Relaxed structures from a DFT study of the reaction Fe* + SiCl4(g) → [1 Si in Fe's place, with 1 Cl adsorbed]* + FeCl3(g) at a top Fe atom (originally bonded to 5 O) on bare α-Fe2O3(01-12)

They can include metastable forms and reference structures, such as a clean host or a free molecule. Learned potentials proposed many of the starting structures, and made any amorphous part.

A slab (ClFe59O90Si, net moment 5 μB), relaxed in r2SCAN+rVV10 with the first 50 atoms held:
151
Lattice="11.3597 0 0 0.7456 11.8824 0 0 0 30" pbc="T T F"
O 6.756 0.322 6.004
O 8.846 2.264 6
O 2.361 2.699 6.004
O 4.451 4.641 6
O 9.326 5.075 6.004
O 11.416 7.017 6
O 4.932 7.452 6.004
O 7.021 9.393 6
O 11.896 9.828 6.004
O 2.627 11.77 6
Fe 8.543 0.451 6.428
Fe 1.007 1.45 6.427
Fe 4.148 2.827 6.428
Fe 7.972 3.827 6.427
Fe 11.113 5.204 6.428
Fe 3.577 6.203 6.427
Fe 6.718 7.58 6.428
Fe 10.542 8.58 6.427
Fe 2.323 9.957 6.428
Fe 6.147 10.956 6.427
O 10.634 0.677 7.007
O 4.448 0.952 7.003
O 6.24 3.054 7.007
O 11.413 3.328 7.003
O 1.845 5.43 7.007
O 7.018 5.705 7.003
O 8.81 7.807 7.007
O 2.623 8.081 7.003
O 4.415 10.183 7.007
O 9.588 10.458 7.003
Fe 2.974 0.043 7.816
Fe 6.285 1.32 7.816
Fe 9.939 2.419 7.816
Fe 1.891 3.697 7.816
Fe 5.544 4.796 7.816
Fe 8.855 6.073 7.816
Fe 1.149 7.172 7.816
Fe 4.461 8.45 7.816
Fe 8.114 9.549 7.816
Fe 11.426 10.826 7.816
O 8.187 1.076 8.26
O 1.725 1.498 8.261
O 3.792 3.453 8.26
O 8.69 3.874 8.261
O 10.757 5.829 8.26
O 4.295 6.251 8.261
O 6.363 8.206 8.26
O 11.26 8.627 8.261
O 1.968 10.582 8.26
O 6.865 11.004 8.261
O 5.609 1.513 9.613
O 10.474 1.956 9.614
O 1.214 3.885 9.615
O 6.077 4.324 9.608
O 8.18 6.268 9.597
O 1.675 6.706 9.604
O 3.774 8.65 9.601
O 8.648 9.094 9.608
O 10.748 11.02 9.608
O 4.248 11.47 9.605
Fe 8.865 0.626 9.989
Fe 0.995 1.805 9.989
Fe 4.452 3.012 9.983
Fe 7.968 4.171 9.988
Fe 11.431 5.392 9.98
Fe 3.545 6.58 9.982
Fe 7.022 7.768 9.975
Fe 10.532 8.965 9.989
Fe 2.635 10.149 9.988
Fe 6.121 11.308 9.976
O 9.88 4.533 10.75
O 3.705 4.805 10.746
O 5.47 6.925 10.743
O 10.676 7.192 10.738
O 6.269 9.554 10.734
O 1.147 0.056 10.775
O 2.91 2.17 10.765
O 8.098 2.42 10.773
O 1.081 9.312 10.764
O 8.044 11.676 10.764
Fe 3.038 0.43 11.545
Fe 6.55 1.57 11.514
Fe 10.05 2.767 11.534
Fe 2.134 3.973 11.519
Fe 5.62 5.168 11.481
Fe 9.131 6.344 11.473
Fe 4.736 8.717 11.544
Fe 8.198 9.918 11.522
Fe 1.192 7.561 11.557
Fe 11.697 11.069 11.583
O 4.929 0.249 11.881
O 9.803 0.711 11.896
O 0.564 2.627 11.933
O 5.406 3.063 11.905
O 7.501 5.026 11.855
O 1 5.475 11.901
O 3.095 7.41 11.875
O 7.967 7.824 11.851
O 10.066 9.778 11.92
O 3.6 10.234 11.887
O 9.264 3.074 13.242
O 2.828 3.534 13.234
O 4.885 5.481 13.212
O 9.757 5.879 13.221
O 11.77 7.907 13.231
O 7.156 1.016 13.311
O 5.365 8.257 13.277
O 7.384 10.1 13.252
O 1.107 10.756 13.253
O 2.437 0.702 13.377
Fe 8.11 4.626 13.618
Fe 3.69 6.977 13.637
Fe 7.254 8.118 13.584
Fe 6.274 11.531 13.571
Fe 9.102 0.889 13.69
Fe 4.693 3.347 13.651
Fe 11.661 5.654 13.695
Fe 2.974 10.543 13.659
Fe 1.137 2.142 13.751
Fe 10.354 9.322 13.815
O 6.597 3.768 14.408
O 2.884 8.713 14.438
O 10.035 11.094 14.421
O 0.363 3.931 14.484
O 2.191 6.074 14.474
O 7.325 6.355 14.473
O 8.987 8.302 14.516
O 4.839 10.73 14.529
O 10.967 1.312 14.555
O 4.996 1.534 14.61
Fe 6.839 2.008 14.955
Fe 5.645 5.571 15.047
Fe 1.155 7.914 15.009
Fe 11.902 11.253 15.047
Fe 9.998 3.124 15.076
Fe 2.467 4.224 15.075
Fe 9.381 6.519 15.081
Fe 3.304 0.931 15.323
O 4.291 4.299 15.445
Fe 4.553 8.952 15.41
O 8.561 1.881 15.494
O 2.185 2.418 15.471
O 9.117 4.691 15.485
O 11.193 6.634 15.452
O 4.822 7.134 15.531
O 11.638 9.444 15.495
O 2.391 11.332 15.663
O 3.899 9.553 17.022
O 3.538 0.331 17.072
Si 3.218 11.007 17.09
Cl 1.864 11.103 18.609
